Relaxed surfaces of BeZnTe2 (R3m)

Miller indices refer to the conventional cell with roughly a = 4.1 Å, c = 20.1 Å. A slab's termination, or an adsorbate's site, needn't be the most stable one. Unless it was free, the lattice is the bulk crystal's, which may come from another functional.

A (11-20) slab with CO added as an adsorbate (4 Be, 1 C, 1 O, 8 Te and 4 Zn atoms), relaxed in RPBE with the first 8 atoms held:
18
Lattice="7.3364 0 0 2.4455 6.943 0 0 0 20.6135" pbc="T T F"
Te 7.333 2.44 5.512
Te 4.842 6.235 5.91
Zn 5.156 3.65 6.36
Be 0.224 0.234 6.467
Zn 8.425 3.416 7.761
Te 8.453 6.145 8.018
Be 6.01 6.92 7.983
Te 3.57 2.453 8.084
Te 7.244 2.455 10.042
Te 4.794 6.15 10.082
Be 9.683 6.914 10.118
Zn 4.752 3.424 10.33
Zn 1.497 3.641 11.774
Be 3.753 0.075 11.944
Te 8.561 6.227 12.209
Te 3.7 2.483 12.603
C 5.509 6.369 13.411
O 5.1 5.992 14.411

A (11-20) slab with CO added as an adsorbate (4 Be, 1 C, 1 O, 8 Te and 4 Zn atoms), relaxed in RPBE with the first 8 atoms held:
18
Lattice="7.3364 0 0 2.4455 6.943 0 0 0 20.6135" pbc="T T F"
Te 7.333 2.44 5.512
Te 4.842 6.235 5.91
Zn 5.156 3.65 6.36
Be 0.224 0.234 6.467
Zn 8.425 3.416 7.761
Te 8.453 6.145 8.018
Be 6.01 6.92 7.983
Te 3.57 2.453 8.084
Te 7.248 2.463 10.035
Te 4.783 6.146 10.098
Be 9.676 6.926 10.121
Zn 4.757 3.415 10.334
Be 3.891 0.242 11.649
Zn 1.324 3.579 11.97
Te 8.509 6.245 12.192
Te 3.665 2.451 12.584
C 7.633 3.074 13.968
O 7.425 2.977 15.084

A (11-20) slab (4 Be, 8 Te and 4 Zn atoms), relaxed in RPBE with the first 8 atoms held:
16
Lattice="7.3364 0 0 2.4455 6.943 0 0 0 20.6135" pbc="T T F"
Te 7.333 2.44 5.512
Te 4.842 6.235 5.91
Zn 5.156 3.65 6.36
Be 0.224 0.234 6.467
Zn 8.425 3.416 7.761
Te 8.453 6.145 8.018
Be 6.01 6.92 7.983
Te 3.57 2.453 8.084
Te 7.239 2.453 10.031
Te 4.787 6.143 10.095
Be 9.683 6.919 10.13
Zn 4.758 3.416 10.352
Be 3.896 0.232 11.648
Zn 1.487 3.646 11.758
Te 8.512 6.233 12.202
Te 3.666 2.437 12.602
